Relaxed structures from a DFT study of interstitial H in amorphous In-Ga-Zn oxide (In:Ga:Zn = 2:2:1)

They can include metastable forms and reference structures, such as a clean host or a free molecule. Learned potentials proposed many of the starting structures, and made any amorphous part.

A periodic cell (Ga28HIn28O98Zn14, charge +1), relaxed in r2SCAN:
169
Lattice="12.8194 0 0 0 12.8194 0 0 0 12.8194" pbc="T T T"
Zn 3.629 11.86 0.14
O 5.083 2.553 0.288
O 10.838 2.113 0.563
O 3.459 9.912 0.649
Ga 11.914 5.205 0.657
O 0.387 6.56 0.715
In 1.388 9.769 0.654
O 10.573 6.502 0.805
O 5.337 12.7 0.769
O 7.809 7.78 0.916
O 12.231 9.38 0.851
O 8.303 4.177 1.034
Zn 9.029 9.435 1.047
In 0.318 0.132 1.147
O 2.511 4.138 1.128
Ga 6.625 11.418 1.227
In 2.425 6.271 1.369
O 11.272 11.892 1.392
In 9.489 0.268 1.537
Ga 11.674 7.781 1.616
O 2.164 11.966 1.636
O 3.185 1.701 1.846
In 8.769 6.08 1.79
O 8.357 11.312 1.928
Ga 5.158 1.479 1.958
O 7.028 1.52 2.022
O 11.909 4.318 2.22
O 2.117 8.357 2.219
O 4.946 7.728 2.265
Ga 3.956 9.254 2.334
Ga 11.431 2.541 2.437
Zn 6.672 8.504 2.426
O 10.268 8.824 2.442
O 5.673 10.405 2.417
O 0.129 1.48 2.661
In 7.319 3.386 2.811
Ga 3.136 3.545 2.776
Zn 11.362 10.519 2.856
Ga 2.746 0.263 2.963
O 9.892 1.593 2.999
O 5.059 3.128 3.152
O 3.332 5.531 3.223
O 7.065 5.572 3.186
O 12.407 7.299 3.319
O 4.573 0.285 3.509
Zn 5.245 6.253 3.487
O 9.783 6.055 3.635
Ga 0.968 8.467 3.707
O 0.323 10.187 3.77
O 7.816 8.884 3.909
Zn 8.346 10.777 3.881
O 3.798 10.046 4.093
In 11.877 5.26 4.155
Ga 5.119 11.408 4.234
O 2.554 2.7 4.354
O 11.624 2.994 4.428
O 8.568 3.68 4.432
In 9.856 8.064 4.406
O 10.182 10.732 4.425
O 1.848 12.792 4.493
O 6.877 11.717 4.64
In 0.445 1.601 4.793
Ga 8.186 5.491 4.845
In 4.763 2.034 4.942
Ga 2.541 6.089 4.852
In 9.805 2.133 5.034
O 1.019 5.116 5.039
O 2.181 7.902 4.977
Ga 0.802 11.392 5.104
O 5.208 7.314 5.174
O 12.21 12.604 5.342
Ga 3.997 8.753 5.492
O 6.736 1.767 5.558
O 9.224 0.274 5.83
O 8.512 7.04 5.778
Ga 10.612 11.85 5.84
Ga 7.349 0.078 5.948
In 7.018 8.505 5.918
O 6.811 4.819 6.016
O 11.134 8.381 6.022
O 4.58 12.321 6.022
O 3.589 5.224 6.088
O 11.161 5.443 6.084
In 2.124 3.681 6.314
O 5.358 9.76 6.398
Zn 7.582 3.218 6.639
O 1.414 10.515 6.602
H 4.946 11.582 6.564
O 0.306 2.646 6.676
O 3.868 2.355 6.767
O 8.392 9.882 6.766
O 9.686 3 6.99
Zn 11.551 3.794 6.967
In 5.348 5.881 6.957
O 3.354 8.226 7.187
Ga 10.062 9.312 7.225
O 1.85 0.446 7.342
Ga 3.699 0.534 7.386
O 11.016 10.893 7.37
In 11.578 6.847 7.499
Ga 1.685 8.858 7.47
O 6.925 12.457 7.659
O 6.446 7.456 7.849
Ga 1.79 11.577 8.227
Zn 0.329 1.379 8.282
O 11.256 0.835 8.386
O 2.288 4.09 8.368
O 0.319 7.979 8.353
In 4.938 8.92 8.428
Zn 7.804 10.842 8.362
O 7.357 2.611 8.521
O 9.934 7.915 8.491
O 3.657 11.8 8.557
O 11.996 4.954 8.691
In 9.597 1.947 8.791
O 4.734 1.26 8.931
In 4.057 3.201 8.938
O 5.489 4.737 8.883
Zn 8.04 7.077 8.911
Ga 6.743 0.853 9.03
O 1.923 9.872 9.062
In 11.29 11.777 9.296
O 8.598 5.227 9.431
O 6.344 10.072 9.387
Ga 0.837 4.362 9.486
O 0.579 12.305 9.457
O 9.326 10.643 9.61
Ga 7.134 4.135 9.652
O 8.464 0.539 9.764
O 0.413 2.601 9.883
O 4.036 7.693 9.879
Ga 0.565 9.075 9.983
Ga 4.234 12.49 10.17
In 10.572 5.214 10.295
O 11.871 9.959 10.465
O 10.106 3.029 10.58
O 1.574 5.61 10.586
In 10.053 8.732 10.56
O 6.05 12.792 10.591
In 3.732 5.821 10.745
O 11.413 7.074 10.796
O 8.223 7.733 10.773
O 3.839 3.709 11.02
Zn 1.282 0.023 11.123
Ga 6.059 10.345 11.147
O 4.242 10.861 11.189
O 7.138 3.111 11.269
In 8.913 11.939 11.253
O 10.996 12.478 11.366
O 3.177 0.497 11.51
In 11.974 2.315 11.53
Zn 0.426 6.804 11.536
O 6.042 5.828 11.614
O 1.428 8.614 11.566
In 3.656 8.714 11.659
O 11.888 4.437 11.856
Ga 6.922 7.399 12.02
O 5.744 8.781 12.077
In 6.42 1.192 12.208
Zn 5.72 4.153 12.311
O 9.87 10.077 12.291
O 7.256 11.067 12.323
In 9.031 2.885 12.405
Ga 11.576 10.88 12.363
O 0.577 11.457 12.41
O 0.891 1.523 12.458
O 8.459 0.815 12.597
In 2.879 2.506 12.574
O 3.448 6.813 12.552

A periodic cell (Ga28HIn28O98Zn14, charge +1), relaxed in HSE06:
169
Lattice="12.8194 0 0 0 12.8194 0 0 0 12.8194" pbc="T T T"
Zn 3.626 11.873 0.152
O 5.08 2.538 0.264
O 10.86 2.137 0.544
In 1.379 9.741 0.63
Ga 11.91 5.22 0.674
O 0.396 6.554 0.718
O 3.437 9.918 0.651
O 10.58 6.514 0.835
O 5.345 12.703 0.776
O 7.813 7.768 0.922
O 12.234 9.372 0.865
O 8.343 4.172 1.029
In 0.32 0.131 1.141
O 2.53 4.14 1.12
Zn 9.055 9.412 1.06
Ga 6.629 11.417 1.218
In 2.417 6.269 1.377
O 11.283 11.89 1.398
In 9.51 0.246 1.534
Ga 11.681 7.785 1.645
O 2.163 11.999 1.638
O 3.193 1.711 1.845
In 8.773 6.071 1.786
O 8.356 11.314 1.921
Ga 5.15 1.486 1.951
O 7.012 1.541 1.997
O 11.915 4.318 2.226
O 2.116 8.364 2.216
O 4.945 7.736 2.274
Ga 3.955 9.258 2.33
Ga 11.434 2.54 2.423
Zn 6.669 8.515 2.419
O 5.677 10.402 2.398
O 10.281 8.824 2.476
O 0.118 1.47 2.655
In 7.326 3.389 2.779
Ga 3.144 3.549 2.772
Zn 11.368 10.523 2.887
Ga 2.739 0.286 2.97
O 9.896 1.59 2.972
O 5.06 3.128 3.149
O 3.326 5.53 3.216
O 7.064 5.555 3.165
O 12.435 7.287 3.321
O 4.564 0.291 3.519
Zn 5.244 6.254 3.478
O 9.776 6.044 3.628
Ga 0.984 8.469 3.709
O 0.327 10.18 3.799
O 7.814 8.877 3.916
Zn 8.336 10.771 3.879
O 3.824 10.034 4.096
In 11.9 5.257 4.153
Ga 5.11 11.417 4.247
O 2.557 2.7 4.339
O 11.614 2.987 4.421
O 8.551 3.658 4.411
In 9.828 8.034 4.41
O 10.17 10.776 4.423
O 1.828 12.804 4.487
O 6.867 11.713 4.648
In 0.427 1.599 4.785
Ga 8.168 5.468 4.822
In 4.767 2.043 4.93
Ga 2.55 6.079 4.856
In 9.8 2.133 5.011
O 1.036 5.099 5.03
O 2.203 7.889 4.961
Ga 0.801 11.401 5.116
O 5.209 7.295 5.179
O 12.21 12.608 5.355
Ga 4.004 8.737 5.495
O 6.718 1.753 5.567
O 9.218 0.291 5.813
O 8.483 7.014 5.755
Ga 10.605 11.868 5.844
In 7.012 8.487 5.917
Ga 7.347 0.074 5.951
O 6.814 4.791 6.001
O 11.094 8.382 6.014
O 4.569 12.293 6.04
O 3.592 5.219 6.096
O 11.204 5.466 6.074
In 2.136 3.665 6.301
O 5.361 9.726 6.413
Zn 7.589 3.194 6.631
O 1.406 10.533 6.616
H 4.917 11.549 6.577
O 3.871 2.344 6.743
O 0.312 2.649 6.655
O 8.369 9.851 6.78
Zn 11.55 3.803 6.949
In 5.367 5.847 6.943
O 9.704 2.977 6.982
O 3.344 8.24 7.19
Ga 10.047 9.316 7.226
O 1.855 0.458 7.36
Ga 3.703 0.542 7.391
O 10.979 10.904 7.374
In 11.581 6.867 7.49
Ga 1.688 8.884 7.482
O 6.949 12.465 7.668
O 6.441 7.419 7.845
Ga 1.79 11.596 8.24
Zn 0.319 1.385 8.28
O 0.315 7.999 8.339
O 11.251 0.821 8.402
O 2.295 4.065 8.353
In 4.95 8.871 8.427
Zn 7.784 10.824 8.368
O 7.398 2.595 8.519
O 9.942 7.915 8.487
O 3.646 11.835 8.583
O 11.999 4.976 8.68
In 9.612 1.941 8.799
O 4.743 1.287 8.922
In 4.063 3.216 8.946
O 5.528 4.697 8.858
Zn 8.046 7.065 8.918
Ga 6.755 0.856 9.037
O 1.914 9.888 9.067
In 11.285 11.768 9.304
O 8.61 5.221 9.447
O 6.312 10.063 9.387
Ga 0.844 4.376 9.455
O 0.567 12.304 9.463
Ga 7.163 4.109 9.637
O 9.314 10.636 9.618
O 8.472 0.549 9.784
O 0.399 2.629 9.877
O 4.037 7.694 9.901
Ga 0.559 9.085 9.976
Ga 4.237 12.513 10.184
In 10.582 5.219 10.282
O 11.861 9.95 10.459
O 6.044 0.015 10.599
O 10.126 3.038 10.582
O 1.568 5.622 10.56
In 10.044 8.729 10.559
In 3.701 5.843 10.783
O 11.393 7.072 10.798
O 8.214 7.735 10.775
O 3.83 3.736 11.018
Zn 1.27 0.016 11.132
Ga 6.054 10.349 11.145
O 4.249 10.881 11.205
In 8.915 11.935 11.25
O 7.156 3.112 11.269
O 10.979 12.433 11.37
O 3.165 0.509 11.51
In 12.008 2.384 11.546
Zn 0.414 6.798 11.536
O 6.001 5.852 11.646
O 1.425 8.614 11.55
In 3.664 8.731 11.665
O 11.881 4.476 11.865
Ga 6.914 7.403 12.023
O 5.746 8.794 12.083
In 6.445 1.189 12.232
Zn 5.707 4.14 12.265
O 9.873 10.048 12.297
O 7.25 11.095 12.303
In 9.05 2.877 12.398
Ga 11.569 10.868 12.366
O 0.571 11.446 12.424
O 0.891 1.53 12.458
O 8.478 0.818 12.613
In 2.89 2.504 12.577
O 3.41 6.845 12.564

A periodic cell (Ga28HIn28O98Zn14, charge +1), relaxed in r2SCAN:
169
Lattice="12.8194 0 0 0 12.8194 0 0 0 12.8194" pbc="T T T"
Zn 3.668 11.775 0.091
O 5.006 2.534 0.356
O 10.827 2.097 0.573
O 3.487 9.833 0.585
Ga 11.958 5.188 0.662
O 0.44 6.53 0.722
In 1.41 9.765 0.653
O 10.608 6.488 0.799
O 7.865 7.692 0.842
O 12.249 9.362 0.83
O 5.343 12.637 0.756
Zn 9.038 9.386 0.962
O 8.348 4.107 1.109
In 0.379 0.122 1.177
O 2.507 4.052 1.19
Ga 6.624 11.341 1.153
In 2.511 6.221 1.329
O 11.306 11.896 1.376
In 9.532 0.279 1.542
Ga 11.675 7.784 1.61
O 2.166 11.836 1.614
In 8.804 6.008 1.775
O 3.177 1.564 1.949
O 8.35 11.347 1.884
Ga 5.143 1.368 2.038
O 7.003 1.509 2.003
O 11.902 4.308 2.226
O 4.896 7.626 2.233
O 2.139 8.323 2.18
O 5.796 10.143 2.194
Zn 6.687 8.37 2.321
Ga 4.058 9.263 2.285
O 10.254 8.849 2.411
Ga 11.426 2.533 2.45
O 0.12 1.478 2.666
Ga 3.126 3.444 2.837
Zn 11.364 10.525 2.835
In 7.273 3.353 2.853
Ga 2.878 0.003 2.981
O 9.892 1.593 3.028
O 5.024 3.012 3.244
O 3.327 5.468 3.239
O 7.045 5.565 3.185
O 12.389 7.312 3.313
O 4.685 0.018 3.471
Zn 5.219 6.199 3.49
O 9.784 6.066 3.621
Ga 0.98 8.465 3.643
Zn 8.357 10.729 3.719
O 0.307 10.176 3.756
O 7.805 8.861 3.869
O 3.764 10.082 4.015
In 11.876 5.261 4.15
O 11.648 3.01 4.447
O 8.588 3.738 4.395
In 9.848 8.049 4.36
O 10.156 10.84 4.372
O 2.53 2.695 4.46
O 1.871 12.742 4.469
In 0.521 1.634 4.782
Ga 8.161 5.501 4.841
Ga 2.502 6.067 4.824
O 2.158 7.89 4.949
Ga 4.962 11.39 4.852
O 6.978 11.612 4.949
In 4.707 1.925 5.048
In 9.806 2.226 5.05
O 0.991 5.108 5.058
Ga 0.777 11.393 5.08
O 5.178 7.312 5.152
O 12.239 12.651 5.344
Ga 3.935 8.727 5.362
O 6.793 1.924 5.53
H 7.232 10.952 5.653
O 9.245 0.375 5.846
O 8.512 7.048 5.775
In 6.958 8.437 5.842
Ga 10.612 11.94 5.789
O 4.654 0.006 5.996
O 6.79 4.888 6.048
O 11.083 8.452 5.975
Ga 7.392 0.312 6.061
O 11.148 5.488 6.074
O 5.311 9.897 6.102
O 3.518 5.321 6.153
In 2.127 3.733 6.415
O 1.394 10.556 6.595
O 0.313 2.685 6.706
O 8.254 9.935 6.704
Zn 7.548 3.333 6.784
O 3.876 2.498 6.901
O 9.647 3.081 7.015
Zn 11.549 3.837 6.965
In 5.297 5.909 7.003
O 3.374 8.362 7.12
Ga 9.976 9.388 7.133
O 10.917 10.961 7.325
O 1.899 0.496 7.387
Ga 1.668 8.899 7.436
Ga 3.751 0.574 7.48
In 11.538 6.912 7.471
O 6.986 12.597 7.732
O 6.377 7.562 7.796
Ga 1.813 11.609 8.223
Zn 0.318 1.388 8.277
O 0.319 7.999 8.315
O 11.233 0.888 8.379
O 9.899 8.008 8.415
In 4.851 9.028 8.417
Zn 7.794 10.931 8.364
O 2.298 4.212 8.489
O 7.282 2.766 8.649
O 3.693 11.774 8.562
O 11.935 4.982 8.68
In 9.59 2.037 8.815
Zn 8.034 7.147 8.82
O 4.733 1.264 9.024
In 4.082 3.212 8.961
O 5.384 4.865 8.962
O 1.937 9.886 9.037
Ga 6.76 0.977 9.141
O 6.326 10.098 9.316
In 11.272 11.822 9.266
O 8.587 5.307 9.409
O 0.568 12.316 9.434
Ga 0.739 4.363 9.494
O 9.31 10.708 9.585
O 8.494 0.633 9.81
O 3.952 7.686 9.795
O 0.368 2.601 9.889
Ga 7.062 4.359 9.886
Ga 0.587 9.094 9.967
Ga 4.3 12.437 10.192
In 10.537 5.239 10.309
O 11.887 9.987 10.411
In 3.484 5.784 10.505
In 10.064 8.796 10.494
O 10.082 3.079 10.611
O 1.405 5.645 10.595
O 6.097 12.811 10.647
O 8.218 7.853 10.663
O 11.361 7.111 10.77
Zn 1.285 0.002 11.108
O 3.815 3.726 11.059
Ga 6.111 10.213 11.113
O 4.313 10.776 11.153
O 7.095 3.051 11.338
In 8.904 11.978 11.252
O 11.005 12.506 11.349
O 3.184 0.413 11.521
O 6.44 5.614 11.48
O 1.443 8.592 11.548
In 11.955 2.302 11.552
Zn 0.325 6.87 11.575
In 3.682 8.593 11.659
O 11.879 4.436 11.857
Ga 7.031 7.304 11.93
O 5.772 8.614 11.966
Zn 5.537 4.135 12.244
In 6.403 1.209 12.295
O 9.903 10.095 12.258
O 7.302 10.949 12.273
In 8.996 2.863 12.418
O 3.555 6.619 12.447
Ga 11.59 10.915 12.351
O 0.586 11.452 12.397
O 0.902 1.504 12.458
O 8.452 0.781 12.63
In 2.877 2.436 12.634

A periodic cell (Ga28HIn28O98Zn14, charge +1), relaxed in HSE06:
169
Lattice="12.8194 0 0 0 12.8194 0 0 0 12.8194" pbc="T T T"
Zn 3.671 11.784 0.099
O 4.997 2.528 0.336
O 10.846 2.11 0.556
In 1.404 9.758 0.643
O 3.47 9.832 0.585
Ga 11.948 5.203 0.684
O 0.444 6.522 0.727
O 10.615 6.505 0.832
O 7.868 7.674 0.838
O 12.258 9.354 0.846
O 5.353 12.64 0.762
Zn 9.072 9.347 0.973
O 8.376 4.105 1.097
Ga 6.637 11.346 1.142
In 0.376 0.123 1.167
O 2.519 4.05 1.194
In 2.492 6.215 1.347
O 11.316 11.892 1.38
In 9.556 0.262 1.534
Ga 11.689 7.788 1.642
O 2.159 11.852 1.61
In 8.808 5.998 1.769
O 3.178 1.567 1.946
O 8.351 11.358 1.884
Ga 5.133 1.37 2.038
O 6.981 1.537 1.975
O 11.907 4.306 2.234
O 4.9 7.636 2.245
O 2.137 8.326 2.178
O 5.798 10.14 2.156
Zn 6.688 8.379 2.309
Ga 4.06 9.266 2.28
Ga 11.428 2.53 2.442
O 10.272 8.848 2.445
O 0.109 1.466 2.661
Ga 3.128 3.44 2.842
In 7.273 3.359 2.821
Zn 11.374 10.53 2.865
Ga 2.87 0.012 2.98
O 9.895 1.59 3.003
O 3.321 5.469 3.239
O 7.04 5.546 3.164
O 5.017 2.999 3.257
O 12.422 7.298 3.321
O 4.674 0.024 3.474
Zn 5.216 6.201 3.484
O 9.777 6.053 3.613
Ga 1 8.468 3.652
Zn 8.36 10.734 3.724
O 0.315 10.17 3.785
O 7.81 8.864 3.865
O 3.772 10.079 4.007
In 11.9 5.257 4.15
O 11.641 3.004 4.44
O 8.57 3.715 4.373
In 9.823 8.02 4.363
O 10.155 10.883 4.371
O 2.516 2.693 4.453
O 1.856 12.748 4.457
In 0.513 1.636 4.775
Ga 8.147 5.479 4.816
Ga 2.517 6.066 4.834
O 2.184 7.887 4.947
Ga 4.953 11.394 4.855
In 9.803 2.227 5.028
O 6.974 11.622 4.954
In 4.712 1.91 5.053
O 1.008 5.106 5.054
Ga 0.781 11.402 5.092
O 5.183 7.299 5.159
Ga 3.954 8.727 5.36
O 12.245 12.657 5.358
O 6.78 1.905 5.555
H 7.193 10.951 5.648
O 8.483 7.028 5.747
O 9.25 0.39 5.833
In 6.957 8.431 5.831
Ga 10.615 11.956 5.796
O 4.621 0 5.998
O 6.802 4.86 6.033
O 11.049 8.453 5.961
Ga 7.406 0.306 6.073
O 11.185 5.513 6.062
O 5.335 9.889 6.059
O 3.523 5.32 6.165
In 2.13 3.725 6.402
O 1.392 10.575 6.61
O 0.312 2.695 6.69
O 8.241 9.91 6.713
Zn 7.562 3.313 6.785
O 3.871 2.503 6.887
O 9.664 3.058 7.008
Zn 11.54 3.849 6.952
In 5.322 5.868 6.982
O 3.39 8.399 7.125
Ga 9.966 9.393 7.131
O 10.895 10.968 7.329
O 1.888 0.513 7.399
Ga 1.686 8.928 7.449
Ga 3.741 0.594 7.49
In 11.553 6.935 7.455
O 7.003 12.6 7.744
O 6.383 7.525 7.784
Ga 1.807 11.633 8.236
Zn 0.296 1.395 8.271
O 0.331 8.015 8.299
O 11.218 0.874 8.396
O 9.916 8.006 8.406
Zn 7.77 10.908 8.368
O 2.295 4.202 8.474
In 4.876 8.924 8.45
O 3.665 11.832 8.596
O 7.333 2.753 8.656
O 11.931 5.004 8.668
In 9.594 2.032 8.827
Zn 8.059 7.131 8.815
In 4.085 3.236 8.949
O 5.435 4.826 8.924
O 4.746 1.301 9.016
O 1.936 9.904 9.046
Ga 6.766 0.982 9.149
O 6.286 10.083 9.314
In 11.263 11.813 9.274
O 8.604 5.299 9.419
O 0.552 12.316 9.441
Ga 0.733 4.372 9.457
O 9.297 10.698 9.589
O 8.496 0.634 9.827
O 3.933 7.652 9.828
O 0.345 2.626 9.883
Ga 7.083 4.345 9.881
Ga 0.588 9.105 9.962
Ga 4.296 12.466 10.21
In 10.545 5.243 10.296
O 11.88 9.975 10.401
In 10.06 8.794 10.489
O 10.098 3.084 10.615
O 1.37 5.645 10.58
In 3.424 5.784 10.562
O 6.083 0.03 10.659
O 8.218 7.854 10.651
O 11.337 7.109 10.777
Zn 1.272 -0.001 11.116
O 3.803 3.75 11.05
Ga 6.096 10.221 11.112
O 4.314 10.795 11.171
In 8.901 11.972 11.247
O 7.111 3.048 11.345
O 10.98 12.454 11.352
O 3.171 0.427 11.529
O 6.454 5.612 11.475
O 1.439 8.591 11.54
In 11.984 2.373 11.57
Zn 0.302 6.872 11.581
In 3.683 8.595 11.676
O 11.856 4.472 11.874
Ga 7.035 7.302 11.915
O 5.771 8.609 11.941
Zn 5.539 4.126 12.217
In 6.421 1.215 12.318
O 9.907 10.059 12.263
O 7.296 10.967 12.252
In 9.012 2.851 12.412
Ga 11.581 10.901 12.354
O 0.576 11.444 12.405
O 0.9 1.515 12.46
O 3.523 6.635 12.474
O 8.467 0.78 12.644
In 2.883 2.433 12.644

A periodic cell (Ga28HIn28O98Zn14, charge +1), relaxed in r2SCAN:
169
Lattice="12.8194 0 0 0 12.8194 0 0 0 12.8194" pbc="T T T"
Zn 3.667 11.793 0.12
O 4.975 2.569 0.35
O 10.809 2.059 0.6
O 3.484 9.839 0.59
Ga 11.951 5.172 0.676
O 0.442 6.508 0.733
In 1.412 9.767 0.661
O 10.618 6.487 0.816
O 7.874 7.713 0.829
O 12.259 9.326 0.772
O 5.336 12.649 0.794
Zn 9.048 9.435 1.015
O 8.362 4.14 1.108
In 0.37 0.118 1.187
O 2.5 4.087 1.202
Ga 6.642 11.36 1.171
In 2.515 6.244 1.354
O 11.315 11.869 1.386
In 9.547 0.262 1.511
Ga 11.69 7.781 1.616
O 2.171 11.855 1.631
In 8.809 6.042 1.785
O 3.137 1.609 1.933
O 6.98 1.574 1.916
O 8.374 11.326 1.885
Ga 5.11 1.407 2.044
O 11.887 4.292 2.243
O 4.89 7.63 2.225
O 2.139 8.341 2.199
O 5.794 10.137 2.158
Zn 6.689 8.376 2.312
Ga 4.063 9.273 2.292
O 10.29 8.852 2.422
Ga 11.407 2.515 2.477
O 0.104 1.464 2.684
In 7.258 3.395 2.833
Ga 3.111 3.471 2.852
Zn 11.336 10.541 2.882
Ga 2.832 0.067 2.992
O 9.88 1.539 3.047
O 7.05 5.587 3.188
O 5.021 3.032 3.258
O 3.325 5.492 3.264
O 12.413 7.3 3.314
O 4.619 0.146 3.511
Zn 5.226 6.23 3.507
O 9.785 6.084 3.637
Ga 0.979 8.473 3.667
O 7.819 8.862 3.845
O 0.299 10.184 3.763
Zn 8.274 10.773 3.817
O 3.819 10.102 4.023
In 11.87 5.265 4.157
O 8.582 3.733 4.379
In 9.847 8.08 4.377
O 10.121 10.799 4.412
O 2.498 2.713 4.458
O 11.623 2.994 4.463
O 1.85 12.754 4.49
O 6.876 11.776 4.647
In 0.499 1.629 4.803
Ga 8.181 5.516 4.847
Ga 5.05 11.403 4.81
Ga 2.516 6.105 4.852
In 4.73 1.89 5.049
O 2.171 7.929 4.975
In 9.773 2.197 5.053
O 0.988 5.163 5.097
Ga 0.768 11.394 5.097
O 5.213 7.35 5.16
O 12.211 12.636 5.344
Ga 3.975 8.766 5.386
O 6.802 1.878 5.593
O 8.501 7.079 5.781
In 7.003 8.557 5.845
Ga 10.607 11.893 5.823
Ga 7.405 0.186 5.861
O 9.244 0.34 5.935
O 6.822 4.877 6.05
O 11.147 8.408 5.973
O 11.127 5.459 6.077
O 4.66 12.776 6.063
O 3.541 5.338 6.166
O 5.341 9.93 6.151
In 2.116 3.761 6.399
O 1.408 10.543 6.596
O 0.313 2.692 6.715
Zn 7.551 3.308 6.783
O 8.375 9.911 6.765
O 3.841 2.496 6.876
O 9.645 3.051 7.011
Zn 11.53 3.808 6.959
In 5.345 5.94 6.972
O 3.409 8.353 7.132
Ga 10.073 9.337 7.165
O 11.01 10.919 7.344
O 1.831 0.474 7.355
Ga 1.696 8.883 7.428
H 5.912 12.182 7.397
Ga 3.663 0.619 7.462
In 11.595 6.865 7.469
O 6.812 12.492 7.639
O 6.424 7.578 7.8
Ga 1.805 11.595 8.227
Zn 0.301 1.386 8.282
O 0.362 7.972 8.323
O 11.236 0.859 8.399
O 9.977 7.953 8.439
In 4.893 8.975 8.439
Zn 7.868 10.827 8.392
O 2.296 4.222 8.486
O 3.668 11.846 8.585
O 7.321 2.73 8.66
O 11.942 4.952 8.684
In 9.569 1.979 8.795
Zn 8.097 7.128 8.785
In 4.102 3.252 8.934
O 5.447 4.853 8.921
O 4.744 1.293 8.982
O 1.963 9.877 9.033
Ga 6.714 1.005 9.166
O 6.291 10.186 9.309
In 11.305 11.789 9.28
O 8.615 5.284 9.406
Ga 0.74 4.332 9.498
O 0.584 12.301 9.455
O 8.452 0.427 9.578
O 9.366 10.652 9.607
O 3.946 7.67 9.81
O 0.37 2.576 9.903
Ga 7.078 4.37 9.896
Ga 0.62 9.08 9.967
Ga 4.276 12.479 10.221
In 10.547 5.2 10.311
O 11.916 9.959 10.434
In 3.434 5.79 10.532
In 10.095 8.756 10.528
O 10.064 2.999 10.596
O 1.368 5.601 10.637
O 8.226 7.854 10.633
O 6.067 0.067 10.677
O 11.367 7.069 10.803
O 3.816 3.746 11.037
Zn 1.286 0.007 11.127
Ga 6.094 10.252 11.119
O 4.303 10.812 11.17
In 8.91 11.961 11.229
O 7.108 3.05 11.337
O 11.008 12.503 11.35
O 3.173 0.447 11.544
In 11.924 2.242 11.547
O 6.462 5.621 11.475
O 1.467 8.576 11.55
Zn 0.324 6.876 11.6
In 3.694 8.596 11.675
O 11.797 4.375 11.895
Ga 7.051 7.319 11.915
O 5.785 8.627 11.925
Zn 5.53 4.152 12.228
O 9.898 10.093 12.267
O 7.287 10.998 12.263
In 6.414 1.238 12.364
In 9.01 2.886 12.435
Ga 11.598 10.885 12.364
O 0.589 11.453 12.409
O 0.882 1.507 12.472
O 3.558 6.625 12.464
O 8.477 0.784 12.574
In 2.852 2.467 12.642
